Relaxed structures from a DFT study of P substituting for Co at the coincidence interface of B20 CoSi(001) with Ti-terminated TiN(111)

They can include metastable forms and reference structures, such as a clean host or a free molecule. Learned potentials proposed many of the starting structures, and made any amorphous part.

A periodic cell (Co63PSi64), relaxed in r2SCAN:
128
Lattice="0 8.7648 8.7648 8.7648 0 8.7648 8.7648 8.7648 0" pbc="T T T"
Co 4.996 4.98 0.593
P 9.104 9.369 0.949
Co 3.715 2.794 1.492
Co 8.126 7.296 1.475
Co 10.244 8.182 2.674
Co 1.507 3.688 2.801
Co 5.902 3.694 2.782
Si 5.027 5.83 2.831
Co 5.85 8.045 2.834
Si 9.386 10.341 3.085
Co 2.811 1.483 3.699
Si 3.671 3.64 3.65
Co 2.796 5.863 3.689
Co 7.189 5.889 3.678
Si 8.013 8.039 3.688
Co 7.136 10.284 3.748
Co 4.994 0.585 4.973
Si 5.861 2.819 5.016
Co 0.607 4.964 4.972
Co 4.996 4.962 4.976
Co 9.369 4.977 4.968
Si 5.847 7.192 5.038
Si 10.231 7.201 5.03
Co 4.977 9.348 4.991
Co 9.365 9.325 5.029
Si 10.268 11.603 5.064
Si 2.849 5.007 5.835
Si 7.225 5.006 5.835
Co 3.714 2.775 5.884
Co 8.092 2.773 5.874
Co 3.705 7.15 5.887
Co 8.082 7.153 5.892
Co 12.471 7.161 5.884
Si 7.208 9.396 5.872
Si 11.618 9.39 5.855
Co 8.094 11.545 5.895
Co 1.536 8.043 7.137
Co 5.909 3.671 7.168
Co 10.28 3.677 7.165
Si 5.042 5.826 7.206
Si 9.414 5.832 7.209
Co 5.895 8.063 7.176
Co 10.28 8.065 7.174
Co 14.679 8.085 7.165
Si 5.042 10.224 7.204
Si 9.413 10.218 7.229
Si 13.805 10.218 7.205
Co 10.283 12.449 7.176
Co 5.907 12.469 7.168
Si 9.417 14.579 7.191
Si 8.059 3.63 8.021
Co 2.827 5.842 8.049
Si 3.654 8.032 8.035
Si 8.043 8.021 8.037
Si 12.422 8.019 8.027
Si 8.045 12.416 8.034
Si 12.434 12.4 8.028
Co 7.24 1.469 8.096
Co 7.181 5.865 8.076
Co 11.559 5.877 8.075
Co 2.797 10.27 8.082
Co 7.183 10.268 8.078
Co 11.561 10.264 8.079
Co 7.19 14.675 8.092
Co 5.027 9.357 9.341
Co 13.711 9.369 9.346
Si 10.263 15.889 9.333
Si 10.316 2.931 9.382
Co 4.989 4.969 9.358
Co 9.357 4.974 9.358
Si 5.857 7.198 9.398
Si 10.234 7.206 9.4
Si 14.609 7.223 9.402
Co 9.368 9.351 9.359
Si 5.869 11.602 9.4
Si 10.234 11.59 9.404
Si 14.602 11.596 9.38
Co 9.361 13.743 9.363
Si 7.22 5.009 10.218
Si 11.613 5.029 10.231
Si 2.969 9.404 10.227
Si 7.232 9.397 10.223
Si 11.587 9.399 10.225
Si 7.229 13.798 10.228
Si 11.606 13.778 10.22
Co 8.15 2.664 10.273
Co 3.696 7.166 10.256
Co 8.087 7.156 10.264
Co 12.466 7.162 10.268
Si 15.71 9.462 10.333
Co 12.463 11.549 10.268
Co 8.094 11.552 10.266
Co 5.895 8.069 11.54
Co 10.279 8.068 11.544
Co 10.275 12.468 11.546
Co 14.664 12.452 11.531
Si 9.41 5.835 11.592
Si 5.052 10.227 11.591
Si 9.411 10.221 11.585
Si 13.734 10.238 11.644
Si 9.397 14.623 11.579
Si 13.788 14.602 11.587
Co 7.17 5.873 12.448
Si 8.04 8.021 12.4
Si 12.409 8.017 12.426
Co 7.183 10.265 12.448
Si 8.047 12.414 12.409
Si 12.411 12.425 12.414
Si 16.782 12.432 12.431
Co 11.536 14.678 12.447
Si 12.424 16.794 12.412
Co 11.547 10.264 12.461
Co 9.375 9.339 13.714
Co 13.742 13.741 13.736
Si 10.24 7.19 13.759
Si 10.233 11.591 13.776
Si 14.604 11.606 13.801
Si 14.616 15.969 13.778
Co 8.093 7.144 14.619
Si 7.227 9.392 14.583
Si 11.613 9.394 14.601
Si 11.598 13.784 14.602
Si 15.985 13.783 14.604
Co 12.466 11.55 14.651
Si 9.437 10.172 15.919
Si 13.805 14.613 15.976
Si 16.868 16.79 16.721
Si 12.453 12.425 16.777

A periodic cell (Co71N45PSi72Ti60), relaxed in r2SCAN with the first 54 atoms held:
249
Lattice="8.7644 0 0 -4.3822 13.1466 0 -0.7296 0.1152 23.0593" pbc="T T T"
N 1.45 0.997 18.618
N 7.294 0.954 18.637
N 2.917 3.534 18.581
N 0.014 3.611 18.566
N 5.823 3.569 18.634
N -1.472 6.168 18.585
N 1.44 6.208 18.599
N 4.365 6.162 18.616
N 4.38 0.949 18.683
N -2.945 8.817 18.679
N -0.006 8.824 18.674
N 2.901 8.774 18.662
N -1.475 11.44 18.699
N -4.361 11.509 18.673
N 1.457 11.472 18.734
Ti 2.895 5.268 19.647
Ti -1.435 2.768 19.661
Ti -1.472 7.897 19.737
Ti 2.973 10.552 19.706
Ti 0.004 0.122 19.779
Ti 2.877 0.099 19.753
Ti 4.371 2.693 19.843
Ti 1.453 2.789 19.82
Ti 5.835 5.296 19.815
Ti -0.015 5.352 19.8
Ti 4.337 7.865 19.83
Ti -2.953 10.542 19.849
Ti 1.444 7.903 19.906
Ti -0.01 10.596 19.942
Ti 1.472 13.241 19.915
Co -0.924 4.048 21.729
Co 3.558 4.154 21.725
Si 2.731 1.835 21.796
Si -1.687 6.347 21.818
Si 2.69 6.474 21.803
Si 6.923 1.785 21.872
Co -0.784 8.612 21.863
Co 3.519 8.699 21.856
Co -0.718 12.825 21.891
Co 3.406 12.785 21.879
Si -1.666 10.73 22
Si 2.469 10.727 22.034
Si 1.313 4.169 22.196
Si -3.056 12.839 22.184
Si 5.69 4.057 22.405
Si -3.041 8.518 22.393
Co 0.435 1.923 22.494
Co 0.453 6.366 22.608
Co 4.849 6.366 22.59
Si 1.326 8.508 22.609
Co 4.795 1.92 22.721
Co -3.926 10.729 22.677
Si 1.307 12.811 22.71
Co 0.402 10.696 22.89
Co -1.046 5.259 0.842
Co 3.32 5.264 0.801
Co 3.298 0.842 0.85
Co 7.747 0.883 0.942
Si -0.145 3.106 0.872
Si 4.176 3.128 0.88
Si -0.171 7.501 0.942
Si 4.235 7.52 0.927
Co -1.074 9.62 0.971
Co 3.336 9.655 1.013
Si -0.206 11.889 1.046
Si 4.241 11.872 1.018
Si 1.194 0.921 1.69
Co 2.062 3.054 1.749
Si 1.196 5.293 1.665
Si 5.57 5.301 1.661
Si 5.557 0.931 1.775
Co 6.462 3.065 1.771
Co 2.075 7.445 1.802
Co -2.319 7.45 1.794
Si -3.193 9.693 1.767
Si 1.186 9.677 1.861
Co -2.324 11.835 1.862
Co 2.074 11.84 1.9
Co -0.14 3.991 3.025
Co 4.236 3.992 3.017
Si 3.354 1.754 3.108
Si 7.756 1.761 3.13
Si -1.014 6.12 3.086
Si 3.373 6.124 3.078
Co -0.155 8.355 3.104
Co 4.243 8.37 3.094
Co -0.151 12.772 3.132
Co 4.252 12.774 3.126
Si -1.021 10.517 3.187
Si 3.382 10.527 3.201
Si 1.987 3.94 3.884
Si 6.375 3.942 3.892
Co 5.499 6.183 3.945
Si -2.381 8.328 3.945
Co 1.13 1.798 3.983
Co 5.501 1.803 3.988
Co 1.118 6.184 3.954
Si 2.001 8.326 3.953
Co -3.252 10.573 4.039
Si -2.391 12.713 3.98
Si 1.992 12.717 3.999
Co 1.118 10.577 4.05
Co -1.08 5.261 5.22
Co 3.29 5.265 5.207
Co 3.307 0.892 5.282
Co 7.694 0.89 5.284
Si -0.209 3.121 5.279
Si 4.169 3.123 5.268
Si -0.21 7.502 5.319
Si 4.184 7.518 5.297
Co -1.077 9.659 5.315
Co 3.301 9.662 5.313
Si -0.205 11.896 5.379
Si 4.184 11.895 5.374
Si 1.157 0.927 6.144
Co 2.019 3.069 6.133
Co 6.427 3.067 6.147
Si 1.139 5.322 6.084
Si 5.539 5.313 6.054
Si 5.549 0.939 6.153
Co -2.353 7.469 6.152
Co 2.014 7.49 6.154
Si -3.208 9.719 6.175
Si 1.16 9.725 6.186
Co -2.346 11.846 6.246
Co 2.041 11.858 6.245
Co -0.195 3.992 7.417
Co 4.211 4.007 7.359
Si 3.323 6.162 7.386
Co 4.227 8.408 7.441
Si 3.354 1.768 7.501
Si -1.085 6.107 7.513
Co -0.177 8.392 7.467
Co -0.134 12.781 7.511
Co 4.231 12.78 7.511
Si 7.723 1.749 7.562
Si -1.031 10.548 7.609
Si 3.36 10.557 7.604
Si 1.911 3.958 8.21
Si 6.393 4.06 8.244
Co 5.44 6.184 8.243
Co 1.049 6.214 8.301
Si -2.383 8.314 8.319
Si 1.99 8.352 8.299
Co 1.109 1.808 8.371
Co 5.525 1.856 8.365
Co 1.112 10.591 8.434
Si -2.409 12.714 8.395
Si 2.009 12.74 8.409
Co -3.283 10.581 8.471
Co 3.191 5.273 9.422
Co 3.306 0.92 9.649
Si 4.15 3.171 9.64
Si 4.171 7.488 9.662
Co 3.321 9.598 9.723
Co 7.685 0.876 9.838
Si -0.202 3.032 9.811
Si -0.145 7.569 9.766
Co -1.063 9.632 9.752
Si -0.188 11.924 9.957
Si 4.195 11.794 10.127
Co 2.059 3.176 10.435
Co 6.374 3.374 10.418
Si 1.167 5.277 10.409
Si 5.106 5.306 10.388
Co -2.323 7.2 10.391
Co 2.048 7.362 10.441
Si 5.459 1.079 10.502
Si -3.213 9.494 10.531
Si 1.191 9.619 10.537
Si 1.224 0.988 10.555
Co -2.333 11.822 10.615
Co 1.965 11.894 10.617
P -1.265 5.3 10.778
Ti 2.952 5.315 12.425
Ti 4.386 8.006 12.428
Ti 2.905 0.075 12.517
Ti 4.411 2.684 12.459
Ti -1.475 8.034 12.517
Ti -0.012 10.633 12.546
Ti -4.392 13.147 12.532
Ti 7.321 2.642 12.574
Ti 1.437 2.673 12.622
Ti 1.469 8.02 12.618
Ti 2.911 10.573 12.55
Ti 0.044 5.358 12.74
Ti 5.93 5.355 12.672
Ti -2.935 10.647 12.699
Ti 1.49 13.16 12.683
N -0.003 1.779 13.743
N 2.934 1.825 13.675
N 5.85 1.828 13.727
N 1.51 4.444 13.736
N 4.393 4.437 13.661
N -0.006 7.123 13.716
N 2.939 7.093 13.675
N 5.848 7.14 13.693
N -1.467 9.746 13.729
N 4.372 9.709 13.744
N -0.011 12.356 13.724
N -1.428 4.399 13.778
N 1.459 9.757 13.77
N 2.933 12.308 13.781
N -2.919 12.383 13.768
Ti 1.462 0.941 14.932
Ti 4.377 0.95 14.935
Ti 2.95 3.576 14.88
Ti 5.844 3.557 14.91
Ti 1.495 6.22 14.914
Ti 4.376 6.206 14.871
Ti -2.925 8.836 14.932
Ti -0.013 8.835 14.935
Ti 2.931 8.837 14.934
Ti 7.315 0.937 14.952
Ti 0.002 3.57 14.964
Ti -1.459 6.226 14.951
Ti -1.438 11.477 14.96
Ti 1.445 11.453 14.962
Ti 4.367 11.478 14.984
N 2.937 5.332 16.141
N 1.48 2.699 16.168
N 4.387 2.693 16.159
N 7.295 2.694 16.168
N 0.005 5.347 16.17
N 5.832 5.336 16.157
N -1.47 7.972 16.189
N 1.455 7.974 16.189
N 4.376 7.958 16.172
N -2.921 10.585 16.215
N -0.008 10.587 16.224
N 2.914 10.575 16.209
N -4.382 13.214 16.203
N -1.451 13.208 16.198
N 1.447 13.207 16.213
Ti 0.012 1.819 17.41
Ti 2.921 1.825 17.42
Ti 5.827 1.808 17.426
Ti 1.448 4.446 17.37
Ti 4.395 4.443 17.405
Ti -1.478 4.47 17.415
Ti 0.002 7.086 17.427
Ti 2.912 7.092 17.419
Ti 5.82 7.079 17.426
Ti -2.929 12.322 17.433
Ti -1.464 9.723 17.48
Ti 1.44 9.718 17.481
Ti 4.377 9.708 17.465
Ti 0.007 12.329 17.508
Ti 2.907 12.351 17.471

A periodic cell (Co71N45PSi72Ti60), relaxed in r2SCAN with the first 54 atoms held:
249
Lattice="8.7644 0 0 -4.3822 13.1466 0 -0.7296 0.1152 23.0593" pbc="T T T"
N 1.45 0.997 18.618
N 7.294 0.954 18.637
N 2.917 3.534 18.581
N 0.014 3.611 18.566
N 5.823 3.569 18.634
N -1.472 6.168 18.585
N 1.44 6.208 18.599
N 4.365 6.162 18.616
N 4.38 0.949 18.683
N -2.945 8.817 18.679
N -0.006 8.824 18.674
N 2.901 8.774 18.662
N -1.475 11.44 18.699
N -4.361 11.509 18.673
N 1.457 11.472 18.734
Ti 2.895 5.268 19.647
Ti -1.435 2.768 19.661
Ti -1.472 7.897 19.737
Ti 2.973 10.552 19.706
Ti 0.004 0.122 19.779
Ti 2.877 0.099 19.753
Ti 4.371 2.693 19.843
Ti 1.453 2.789 19.82
Ti 5.835 5.296 19.815
Ti -0.015 5.352 19.8
Ti 4.337 7.865 19.83
Ti -2.953 10.542 19.849
Ti 1.444 7.903 19.906
Ti -0.01 10.596 19.942
Ti 1.472 13.241 19.915
Co -0.924 4.048 21.729
Co 3.558 4.154 21.725
Si 2.731 1.835 21.796
Si -1.687 6.347 21.818
Si 2.69 6.474 21.803
Si 6.923 1.785 21.872
Co -0.784 8.612 21.863
Co 3.519 8.699 21.856
Co -0.718 12.825 21.891
Co 3.406 12.785 21.879
Si -1.666 10.73 22
Si 2.469 10.727 22.034
Si 1.313 4.169 22.196
Si -3.056 12.839 22.184
Si 5.69 4.057 22.405
Si -3.041 8.518 22.393
Co 0.435 1.923 22.494
Co 0.453 6.366 22.608
Co 4.849 6.366 22.59
Si 1.326 8.508 22.609
Co 4.795 1.92 22.721
Co -3.926 10.729 22.677
Si 1.307 12.811 22.71
Co 0.402 10.696 22.89
Co 3.303 0.826 0.845
Co -1.039 5.245 0.842
Co 3.325 5.252 0.8
Co 7.754 0.869 0.936
Si -0.139 3.094 0.871
Si 4.18 3.117 0.88
Si -0.166 7.483 0.946
Si 4.24 7.502 0.93
Co -1.068 9.6 0.969
Co 3.344 9.636 1.01
Si -0.205 11.871 1.044
Si 4.243 11.854 1.014
Si 1.2 0.895 1.682
Co 2.069 3.033 1.745
Si 1.203 5.271 1.666
Si 5.577 5.28 1.662
Si 5.561 0.905 1.766
Co 6.47 3.045 1.768
Co -2.309 7.419 1.802
Co 2.084 7.415 1.807
Si -3.188 9.659 1.764
Si 1.192 9.643 1.856
Co -2.318 11.8 1.858
Co 2.081 11.805 1.893
Co -0.127 3.96 3.028
Co 4.248 3.963 3.018
Si 3.361 1.718 3.093
Si 7.767 1.73 3.116
Si -1 6.085 3.098
Si 3.386 6.09 3.092
Co -0.14 8.315 3.114
Co 4.257 8.327 3.103
Co -0.142 12.728 3.126
Co 4.26 12.733 3.116
Si -1.014 10.469 3.186
Si 3.388 10.477 3.199
Si 2.003 3.905 3.882
Si 6.392 3.907 3.892
Co 1.141 1.759 3.969
Co 5.507 1.761 3.97
Co 1.135 6.137 3.967
Co 5.519 6.135 3.963
Si -2.369 8.271 3.959
Si 2.014 8.269 3.967
Co -3.24 10.504 4.036
Si -2.39 12.654 3.97
Si 1.997 12.657 3.984
Co 1.129 10.51 4.051
Co 3.308 0.828 5.248
Co 7.694 0.84 5.24
Co -1.049 5.213 5.242
Co 3.316 5.213 5.228
Si -0.196 3.067 5.281
Si 4.183 3.071 5.254
Si -0.183 7.449 5.335
Si 4.206 7.452 5.322
Co -1.066 9.59 5.321
Co 3.322 9.586 5.314
Si 4.185 11.822 5.331
Si -0.203 11.82 5.359
Si 1.163 0.872 6.117
Si 5.547 0.856 6.101
Co 2.035 3.011 6.118
Co 6.434 3.004 6.114
Si 5.578 5.248 6.079
Si 1.168 5.257 6.099
Co -2.326 7.392 6.192
Co 2.048 7.41 6.184
Si -3.203 9.631 6.187
Si 1.185 9.643 6.194
Co -2.345 11.752 6.231
Co 2.056 11.762 6.215
Si 3.327 1.673 7.437
Co -0.154 3.911 7.427
Co 4.255 3.928 7.36
Si 3.379 6.086 7.445
Co 4.221 12.71 7.396
Si 7.704 1.641 7.533
Si -1.009 6.063 7.527
Co -0.127 8.313 7.491
Co 4.265 8.308 7.491
Co -0.136 12.682 7.459
Si -1.008 10.459 7.609
Si 3.379 10.473 7.631
Si 1.986 3.869 8.208
Co 5.473 1.71 8.276
Si 6.41 3.838 8.255
Co 1.115 6.124 8.327
Co 5.527 6.076 8.305
Si 2.007 8.248 8.349
Co 1.059 1.755 8.394
Si -2.345 8.221 8.362
Si -2.509 12.611 8.357
Si 2.064 12.73 8.351
Co -3.279 10.47 8.498
Co 1.163 10.525 8.453
Co 3.226 0.78 9.513
Co 3.32 5.137 9.48
Si 4.203 3.045 9.582
Co -1.048 5.126 9.682
Co -1 9.509 9.749
Si 4.234 7.298 9.796
Co 3.364 9.415 9.773
Si -0.11 3.097 9.898
Si -0.176 11.805 9.868
Si -0.134 7.343 9.966
Co 6.391 2.871 10.409
Co 2.166 3.003 10.432
Si 1.24 5.126 10.383
Si 5.409 5.059 10.35
Si 4.271 11.366 10.44
Si 1.253 0.902 10.536
Si 5.144 0.911 10.48
Co -2.329 7.148 10.514
Co 2.098 7.241 10.519
Si 1.221 9.55 10.535
Si -3.099 9.336 10.569
Co -2.329 11.804 10.585
Co 2.077 12.054 10.551
P 7.473 0.923 10.818
Ti 4.395 2.749 12.449
Ti 2.921 5.347 12.425
Ti 2.946 0.117 12.497
Ti -0.023 5.449 12.534
Ti 4.356 8.036 12.47
Ti -1.501 8.084 12.537
Ti 0.002 10.663 12.535
Ti 1.43 2.716 12.616
Ti 7.338 2.703 12.644
Ti 1.467 8.053 12.63
Ti 2.886 10.577 12.596
Ti -4.369 13.139 12.585
Ti 5.9 0.086 12.726
Ti 5.897 5.418 12.667
Ti -2.943 10.666 12.706
N 2.933 1.854 13.67
N 5.848 1.862 13.739
N -1.435 4.477 13.702
N 1.459 4.516 13.671
N 4.393 4.489 13.654
N 2.923 7.12 13.698
N -0.013 7.152 13.699
N 5.83 7.179 13.714
N -1.468 9.78 13.744
N -0.01 12.382 13.726
N 0.003 1.804 13.769
N 4.363 9.738 13.763
N 1.442 9.778 13.797
N 2.94 12.328 13.811
N -2.886 12.395 13.789
Ti 1.477 0.971 14.943
Ti -0.001 3.633 14.939
Ti 2.942 3.619 14.863
Ti 5.842 3.591 14.902
Ti -1.457 6.232 14.916
Ti 1.467 6.228 14.879
Ti 4.363 6.228 14.884
Ti -0.02 8.873 14.944
Ti 4.372 0.98 14.954
Ti 7.323 0.969 14.996
Ti -2.933 8.857 14.954
Ti 2.919 8.856 14.956
Ti -1.43 11.498 14.959
Ti 1.444 11.481 14.976
Ti 4.366 11.491 15.009
N 2.921 5.348 16.133
N 0.008 0.084 16.211
N 2.933 0.081 16.203
N 1.474 2.723 16.156
N 4.379 2.72 16.153
N 7.297 2.726 16.169
N -0.003 5.367 16.155
N 5.831 5.357 16.153
N -1.473 7.979 16.188
N 1.446 7.98 16.191
N 4.372 7.972 16.181
N -2.918 10.6 16.224
N -0.007 10.6 16.23
N 2.911 10.591 16.22
N 1.446 13.226 16.221
Ti 0.011 1.834 17.408
Ti 2.921 1.838 17.421
Ti 5.824 1.823 17.426
Ti 4.395 4.448 17.402
Ti -1.48 4.474 17.406
Ti 1.443 4.452 17.358
Ti -0.002 7.09 17.42
Ti 2.908 7.095 17.422
Ti 5.819 7.086 17.43
Ti -2.929 12.333 17.434
Ti -1.466 9.729 17.487
Ti 1.438 9.722 17.488
Ti 4.376 9.713 17.475
Ti 0.008 12.335 17.508
Ti 2.908 12.36 17.479

A periodic cell (Co71N45PSi72Ti60), relaxed in r2SCAN with the first 54 atoms held:
249
Lattice="8.7644 0 0 -4.3822 13.1466 0 -0.7296 0.1152 23.0593" pbc="T T T"
N 1.45 0.997 18.618
N 7.294 0.954 18.637
N 2.917 3.534 18.581
N 0.014 3.611 18.566
N 5.823 3.569 18.634
N -1.472 6.168 18.585
N 1.44 6.208 18.599
N 4.365 6.162 18.616
N 4.38 0.949 18.683
N -2.945 8.817 18.679
N -0.006 8.824 18.674
N 2.901 8.774 18.662
N -1.475 11.44 18.699
N -4.361 11.509 18.673
N 1.457 11.472 18.734
Ti 2.895 5.268 19.647
Ti -1.435 2.768 19.661
Ti -1.472 7.897 19.737
Ti 2.973 10.552 19.706
Ti 0.004 0.122 19.779
Ti 2.877 0.099 19.753
Ti 4.371 2.693 19.843
Ti 1.453 2.789 19.82
Ti 5.835 5.296 19.815
Ti -0.015 5.352 19.8
Ti 4.337 7.865 19.83
Ti -2.953 10.542 19.849
Ti 1.444 7.903 19.906
Ti -0.01 10.596 19.942
Ti 1.472 13.241 19.915
Co -0.924 4.048 21.729
Co 3.558 4.154 21.725
Si 2.731 1.835 21.796
Si -1.687 6.347 21.818
Si 2.69 6.474 21.803
Si 6.923 1.785 21.872
Co -0.784 8.612 21.863
Co 3.519 8.699 21.856
Co -0.718 12.825 21.891
Co 3.406 12.785 21.879
Si -1.666 10.73 22
Si 2.469 10.727 22.034
Si 1.313 4.169 22.196
Si -3.056 12.839 22.184
Si 5.69 4.057 22.405
Si -3.041 8.518 22.393
Co 0.435 1.923 22.494
Co 0.453 6.366 22.608
Co 4.849 6.366 22.59
Si 1.326 8.508 22.609
Co 4.795 1.92 22.721
Co -3.926 10.729 22.677
Si 1.307 12.811 22.71
Co 0.402 10.696 22.89
Co -1.025 5.253 0.846
Co 3.339 5.261 0.805
Co 3.315 0.837 0.853
Co 7.767 0.877 0.941
Si -0.124 3.104 0.878
Si 4.195 3.127 0.888
Si -0.152 7.496 0.95
Si 4.254 7.515 0.933
Co -1.056 9.611 0.975
Co 3.357 9.647 1.014
Si 4.259 11.867 1.02
Si -0.19 11.885 1.051
Si 1.216 0.914 1.691
Si 1.222 5.287 1.671
Si 5.595 5.295 1.667
Si 5.58 0.924 1.775
Co 2.087 3.048 1.761
Co 6.487 3.058 1.78
Co -2.294 7.436 1.809
Co 2.101 7.432 1.815
Si -3.171 9.68 1.77
Si 1.21 9.665 1.862
Co -2.302 11.82 1.87
Co 2.098 11.826 1.903
Co -0.099 3.982 3.038
Co 4.276 3.986 3.032
Si 3.391 1.744 3.11
Si 7.794 1.75 3.13
Si -0.973 6.109 3.1
Si 3.417 6.114 3.097
Co -0.116 8.339 3.12
Co 4.283 8.354 3.11
Co -0.113 12.756 3.137
Co 4.287 12.758 3.129
Si -0.987 10.498 3.193
Si 3.417 10.509 3.206
Si 2.039 3.932 3.9
Si 6.42 3.935 3.906
Co 1.171 1.786 3.986
Co 5.542 1.789 3.991
Co 1.168 6.166 3.973
Co 5.55 6.165 3.972
Si -2.34 8.305 3.963
Si 2.046 8.305 3.972
Co -3.213 10.547 4.049
Si -2.356 12.695 3.982
Si 2.034 12.696 4
Co 1.158 10.549 4.058
Co -1.021 5.253 5.247
Co 3.37 5.256 5.242
Co 3.351 0.869 5.276
Co 7.745 0.874 5.281
Si -0.157 3.104 5.28
Si 4.227 3.108 5.28
Si -0.147 7.488 5.338
Si 4.243 7.493 5.327
Co -1.03 9.626 5.33
Co 3.365 9.63 5.326
Si -0.158 11.869 5.373
Si 4.232 11.876 5.374
Si 5.607 0.903 6.133
Co 2.085 3.041 6.141
Si 1.228 5.303 6.096
Si 5.625 5.294 6.113
Si 1.2 0.913 6.151
Co 6.483 3.046 6.151
Co -2.297 7.428 6.21
Co 2.089 7.46 6.187
Si -3.164 9.691 6.189
Si 1.219 9.687 6.194
Co -2.297 11.822 6.243
Co 2.097 11.817 6.24
Co -0.087 3.969 7.383
Co 4.31 3.986 7.389
Si 3.388 1.71 7.479
Si -0.949 6.109 7.493
Si 3.449 6.148 7.45
Co 4.31 8.348 7.502
Co -0.098 8.358 7.503
Co -0.076 12.744 7.492
Co -4.478 12.757 7.508
Si 7.805 1.741 7.578
Si -0.958 10.531 7.602
Si 3.425 10.518 7.604
Si 1.999 3.905 8.233
Co 5.595 1.752 8.314
Si 6.459 3.919 8.277
Co 1.157 6.191 8.315
Si 2.069 8.314 8.343
Si -2.297 8.364 8.311
Co 1.136 1.807 8.425
Co 1.179 10.561 8.433
Si -2.375 12.681 8.384
Si 2.083 12.697 8.396
Co 5.643 6.207 8.539
Co -3.224 10.56 8.467
Si 4.197 3.006 9.548
Co 3.298 5.219 9.454
Co 3.341 0.837 9.616
Co -0.906 5.146 9.596
Co -0.993 9.585 9.746
Co 3.386 9.584 9.737
Co 7.763 0.84 9.835
Si 4.199 7.44 9.771
Si -0.038 7.505 9.911
Si -0.134 11.873 9.937
Si -0.112 3.043 10.211
Si 4.248 11.764 10.16
Co 6.338 3.079 10.439
Si 1.267 5.176 10.371
Si 5.473 0.964 10.467
Co 2.217 3.076 10.457
Si 5.116 4.926 10.519
Co 2.121 7.319 10.495
Si -3.141 9.535 10.547
Si 1.263 9.629 10.539
Si 1.285 0.93 10.555
Co -2.27 11.781 10.614
Co 2.012 11.894 10.624
P -2.033 6.518 10.75
Ti 4.391 2.713 12.432
Ti 2.921 5.328 12.428
Ti 4.341 8.042 12.444
Ti 2.911 0.095 12.514
Ti -0.069 5.399 12.504
Ti -1.495 8.044 12.501
Ti -0.021 10.624 12.53
Ti -4.392 13.148 12.534
Ti 7.304 2.642 12.584
Ti 1.409 2.693 12.601
Ti 1.43 8.034 12.617
Ti 2.904 10.583 12.566
Ti 5.872 5.379 12.71
Ti -2.946 10.659 12.718
Ti 1.485 13.166 12.702
N -0.018 1.785 13.739
N 2.917 1.835 13.671
N 5.826 1.828 13.725
N -1.45 4.415 13.7
N 4.355 4.445 13.692
N 1.437 4.486 13.663
N -0.035 7.113 13.698
N 2.901 7.103 13.68
N 5.809 7.17 13.714
N -1.481 9.762 13.735
N -0.02 12.36 13.722
N 4.36 9.723 13.756
N 1.444 9.765 13.772
N 2.927 12.314 13.791
N -2.924 12.399 13.769
Ti 1.447 0.952 14.931
Ti 4.364 0.966 14.941
Ti -0.021 3.596 14.929
Ti 2.921 3.59 14.867
Ti 5.824 3.553 14.895
Ti -1.47 6.225 14.927
Ti 1.448 6.209 14.861
Ti 4.346 6.222 14.887
Ti -2.939 8.839 14.938
Ti 2.912 8.84 14.937
Ti -0.026 8.854 14.932
Ti 7.306 0.944 14.961
Ti -1.446 11.493 14.964
Ti 1.433 11.455 14.965
Ti 4.357 11.485 14.994
N 2.907 5.34 16.127
N -0.011 5.351 16.146
N 1.462 2.714 16.156
N 4.368 2.706 16.153
N 7.287 2.705 16.16
N 5.822 5.344 16.15
N -1.478 7.966 16.183
N 1.44 7.971 16.182
N 4.366 7.964 16.177
N -2.927 10.591 16.218
N -0.015 10.586 16.223
N 2.905 10.58 16.215
N -4.388 13.222 16.205
N -1.459 13.216 16.198
N 1.439 13.213 16.213
Ti 0.007 1.825 17.405
Ti 2.914 1.83 17.417
Ti 5.822 1.814 17.425
Ti 1.438 4.449 17.358
Ti 4.391 4.443 17.4
Ti -1.484 4.47 17.404
Ti -0.004 7.085 17.417
Ti 2.903 7.093 17.42
Ti 5.815 7.08 17.428
Ti -2.933 12.329 17.433
Ti -1.468 9.724 17.48
Ti 1.435 9.722 17.484
Ti 4.373 9.709 17.466
Ti 0.005 12.329 17.506
Ti 2.905 12.357 17.47
